Relaxed structures from a DFT study of interstitial H in amorphous InGaZnO4 of low density (5.24 g/cm³)

They can include metastable forms and reference structures, such as a clean host or a free molecule. Learned potentials proposed many of the starting structures, and made any amorphous part.

A periodic cell (24 Ga, 1 H, 24 In, 96 O and 24 Zn atoms, charge -1), relaxed in HSE06:
169
Lattice="13.3354 0 0 0 13.3354 0 0 0 13.3354" pbc="T T T"
O 13.115 4.99 0.04
Ga 11.068 1.213 0.164
O 6.742 9.05 0.216
O 9.324 1.869 0.336
In 12.81 9.86 0.302
H 9.471 6.465 0.354
In 0.93 6.591 0.381
O 6.693 0.457 0.508
O 4.694 3.229 0.528
Ga 9.207 3.776 0.456
O 2.924 6.84 0.51
O 4.532 11.229 0.509
Ga 5.623 4.833 0.553
Zn 7.188 7.226 0.611
O 10.829 10.043 0.785
Zn 0.137 3.328 0.854
O 7.31 3.944 0.916
Zn 5.018 12.996 0.89
Zn 6.292 2.253 1.071
Ga 2.016 0.837 1.35
O 0.016 8.179 1.411
O 1.801 2.639 1.512
O 8.775 12.377 1.554
O 11.48 0.184 1.698
In 5.66 9.93 1.7
O 3.666 0.41 2.01
In 10.642 11.636 2.031
In 3.437 3.691 2.177
O 9.613 4.327 2.224
O 4.884 5.27 2.233
O 12.157 2.842 2.258
O 4.014 8.846 2.39
O 12.9 10.708 2.421
O 7.549 6.671 2.477
O 0.75 0.238 2.621
In 3.602 6.832 2.596
In 7.466 0.018 2.724
O 2.079 5.323 2.75
Zn 7.781 4.786 2.783
Ga 12.487 1.174 2.881
O 6.303 1.666 3.013
O 5.883 11.893 2.967
Ga 13.17 8.927 3.1
O 2.435 11.276 3.088
Ga 11.152 4.136 3.155
O 12.435 5.5 3.34
Ga 0.734 11.841 3.292
O 6.79 9.28 3.382
Ga 3.012 9.584 3.737
In 3.991 12.548 3.792
Ga 0.761 4.891 3.927
Ga 7.488 7.678 3.96
O 10.379 11.301 4.043
O 1.391 8.786 4.052
O 4.011 3.075 4.152
O 11.94 8.44 4.315
O 6.965 4.072 4.424
Ga 5.802 2.673 4.456
O 0.784 3.133 4.474
O 12 1.049 4.627
O 8.18 0.175 4.763
O 3.525 7.452 4.781
In 6.471 10.704 4.799
O 10.954 3.729 4.903
Zn 12.129 6.601 4.926
O 9.005 8.16 4.919
Zn 10.43 9.519 4.866
O 4.155 10.52 4.856
O 2.902 0.318 5.141
O 0.241 11.876 5.075
In 2.486 2.301 5.288
O 6.547 6.751 5.326
Ga 9.476 12.293 5.297
Zn 12.478 2.748 5.54
O 0.717 5.821 5.561
Zn 1.737 7.549 5.623
Ga 12.405 13.094 5.82
Ga 7.198 5.097 5.917
O 8.266 11.052 5.861
O 5.616 12.361 5.857
O 8.968 5.443 6.127
Ga 6.9 0.291 6.193
O 5.956 1.904 6.166
Zn 1.708 12.601 6.209
In 4.931 7.7 6.3
Ga 9.413 7.172 6.422
Zn 10.521 4.388 6.649
O 11.222 6.792 6.636
O 6.192 9.476 6.562
O 10.792 12.643 6.55
In 4.433 10.775 6.945
O 0.305 0.455 7.013
O 10.434 9.569 6.978
O 1.871 2.9 7.142
Zn 0.776 4.617 7.175
O 12.357 3.61 7.344
O 0.916 8.169 7.274
O 3.637 8.896 7.524
In 8.173 9.774 7.463
O 6.89 4.359 7.577
In 12.167 8.408 7.617
O 2.525 11.606 7.589
O 7.727 0.183 7.815
O 8.375 7.771 7.827
Zn 11.134 11.225 7.822
O 5.118 6.525 8.02
Zn 1.464 9.983 7.981
Ga 1.013 1.639 8.228
In 5.788 2.486 8.288
O 9.848 3.543 8.325
O 12.833 10.354 8.323
O 1.588 5.311 8.828
Ga 8.241 4.218 8.889
In 6.87 6.936 9.003
O 4.844 11.123 8.955
O 5.165 0.605 9.101
In 8.916 1.296 9.102
Ga 11.642 3.07 9.083
Zn 3.83 5.445 9.097
O 4.366 3.631 9.205
O 7.98 10.846 9.215
O 2.343 1.031 9.342
In 3.436 12.686 9.26
In 1.377 7.298 9.378
O 12.609 7.514 9.432
O 10.864 1.412 9.534
In 6.506 12.404 9.521
O 0.008 2.272 9.596
O 7.47 2.676 9.553
In 4.147 8.854 9.585
O 10.815 11.735 9.683
O 1.969 9.296 9.763
O 8.172 5.687 9.964
O 6.129 8.482 10.091
Zn 3.095 2.657 10.151
Zn 0.635 4.236 10.238
Zn 12.565 10.752 10.227
O 12.03 4.389 10.349
O 3.387 6.906 10.323
Ga 9.175 11.635 10.398
O 8.23 13.272 10.604
Zn 11.65 0.07 10.666
O 0.017 12.444 10.818
Ga 12.265 7.711 11.2
O 3.078 12.015 11.231
O 8.902 8.567 11.316
O 1.865 3.324 11.395
Zn 9.168 6.677 11.35
O 6.013 11.383 11.383
O 11.957 9.515 11.635
In 7.143 9.612 11.563
Zn 0.665 1.859 11.705
Zn 1.902 9.187 11.737
O 0.712 7.575 11.82
O 3.883 9.191 11.771
O 11.044 6.649 11.944
Ga 1.396 12.248 11.995
Ga 4.37 10.955 12.06
O 8.745 11.123 12.097
In 11.318 4.546 12.304
Zn 4.066 7.144 12.271
O 10.614 13.216 12.319
Zn 10.006 9.609 12.463
O 12.423 2.247 12.803
O 1.178 10.623 12.833
O 5.722 6.297 12.867
In 8.524 13.184 12.884
O 1.495 0.453 12.962
O 8.678 6.182 13.224

A periodic cell (24 Ga, 24 In, 96 O and 24 Zn atoms), relaxed in r2SCAN:
168
Lattice="13.3354 0 0 0 13.3354 0 0 0 13.3354" pbc="T T T"
Ga 11.066 1.622 0.145
O 13.169 5.04 0.191
O 6.854 8.996 0.198
In 12.838 9.872 0.306
O 6.726 0.517 0.505
O 4.619 3.276 0.538
In 1.01 6.64 0.49
O 3.013 6.868 0.544
Zn 7.347 7.161 0.53
O 4.589 11.206 0.493
Ga 5.567 4.883 0.608
Ga 8.958 4.417 0.657
O 10.853 10.172 0.747
Zn 0.255 3.368 0.911
Zn 5.067 12.959 0.91
O 7.184 3.936 1.116
Zn 6.126 2.25 1.153
Ga 2.049 0.823 1.345
O 0.025 8.222 1.472
O 8.775 12.426 1.521
O 11.329 0.437 1.628
O 1.823 2.612 1.589
In 5.717 9.867 1.656
O 3.713 0.429 1.994
In 10.693 11.768 2.009
O 12.113 2.938 2.197
In 3.413 3.732 2.233
O 4.892 5.274 2.328
O 9.505 4.475 2.417
O 4.033 8.88 2.397
O 12.88 10.774 2.422
O 0.686 0.263 2.546
O 7.511 6.673 2.458
O 2.012 5.376 2.689
In 3.624 6.863 2.659
In 7.469 0.021 2.756
Ga 12.464 1.267 2.84
O 5.904 11.892 2.927
Zn 7.595 4.827 2.965
O 2.435 11.364 3.024
O 6.224 1.624 3.065
Ga 13.169 8.995 3.147
Ga 11.118 4.208 3.182
Ga 0.729 11.899 3.29
O 12.402 5.563 3.372
O 6.847 9.287 3.353
Ga 2.988 9.686 3.661
In 4.039 12.587 3.803
Ga 0.734 4.932 3.92
Ga 7.533 7.687 3.943
O 10.412 11.38 4.029
O 1.42 8.836 4.063
O 3.978 3.087 4.195
O 0.759 3.155 4.437
O 11.965 8.516 4.392
Ga 5.743 2.639 4.521
O 6.902 4.03 4.544
O 12.011 1.041 4.585
O 8.191 0.213 4.776
O 3.519 7.345 4.799
O 4.143 10.541 4.826
In 6.478 10.701 4.769
O 10.954 3.669 4.897
O 9.031 8.194 4.931
Zn 10.429 9.588 4.875
Zn 12.151 6.659 4.959
O 2.869 0.312 5.12
O 0.245 11.862 5.075
In 2.436 2.292 5.291
O 6.586 6.755 5.317
Ga 9.489 12.327 5.31
Zn 12.488 2.726 5.532
O 0.723 5.851 5.559
Zn 1.764 7.583 5.639
O 8.287 11.051 5.824
O 5.603 12.373 5.814
Ga 12.409 13.096 5.799
Ga 7.202 5.111 5.979
O 8.996 5.41 6.043
Ga 6.903 0.274 6.202
O 5.95 1.881 6.222
Zn 1.713 12.576 6.204
In 4.939 7.68 6.282
Ga 9.431 7.132 6.394
O 6.191 9.475 6.531
Zn 10.537 4.369 6.623
O 10.799 12.686 6.576
O 11.235 6.78 6.661
In 4.426 10.76 6.923
O 0.324 0.469 6.982
O 10.452 9.623 6.995
Zn 0.791 4.625 7.131
O 1.893 2.906 7.164
O 12.392 3.592 7.314
O 0.91 8.189 7.272
In 8.198 9.716 7.399
O 3.615 8.881 7.489
In 12.159 8.424 7.64
O 2.527 11.607 7.596
O 6.92 4.421 7.659
O 7.76 0.078 7.8
O 8.388 7.71 7.801
Zn 11.183 11.271 7.84
O 5.099 6.528 8.022
Zn 1.474 9.983 7.989
Ga 1.046 1.619 8.223
In 5.807 2.477 8.313
O 9.883 3.477 8.278
O 12.853 10.379 8.371
O 1.646 5.318 8.759
Ga 8.31 4.162 8.919
Ga 11.675 3.018 9.026
In 6.901 6.82 8.987
O 4.85 11.069 8.958
O 5.182 0.573 9.088
In 8.958 1.22 9.076
Zn 3.822 5.44 9.081
O 4.401 3.639 9.222
O 7.968 10.718 9.203
In 3.451 12.668 9.265
O 2.34 1.014 9.397
In 1.401 7.3 9.363
O 10.908 1.37 9.529
O 7.517 2.611 9.544
O 12.634 7.508 9.454
In 6.518 12.341 9.473
O 0.041 2.248 9.594
In 4.178 8.815 9.555
O 10.846 11.76 9.727
O 1.995 9.304 9.771
O 8.262 5.637 9.97
Zn 3.132 2.66 10.143
Zn 0.713 4.206 10.111
O 6.161 8.399 10.064
O 12.094 4.403 10.215
O 3.389 6.89 10.33
Zn 12.566 10.73 10.275
Ga 9.178 11.526 10.319
O 8.229 13.169 10.555
Zn 11.576 0.092 10.797
O 13.244 12.431 11.002
Ga 12.311 7.654 11.236
O 3.094 11.993 11.235
O 1.9 3.367 11.363
Zn 9.237 6.562 11.408
O 8.956 8.455 11.375
O 6.089 11.363 11.402
In 7.174 9.516 11.515
Zn 0.776 1.828 11.633
Zn 1.948 9.163 11.743
O 11.963 9.456 11.658
O 3.938 9.174 11.756
O 11.133 6.492 11.937
O 0.75 7.565 11.883
Ga 4.415 10.94 12.04
Ga 1.42 12.231 12.031
O 8.828 11.036 12.05
In 11.663 4.476 12.217
Zn 4.098 7.145 12.261
O 10.325 0.373 12.363
Zn 10.029 9.501 12.517
O 12.59 2.38 12.736
In 8.381 12.961 12.804
O 1.561 0.472 12.941
O 5.733 6.303 12.877
O 1.244 10.598 12.861
O 10.127 3.275 13.133
O 8.667 5.957 13.138
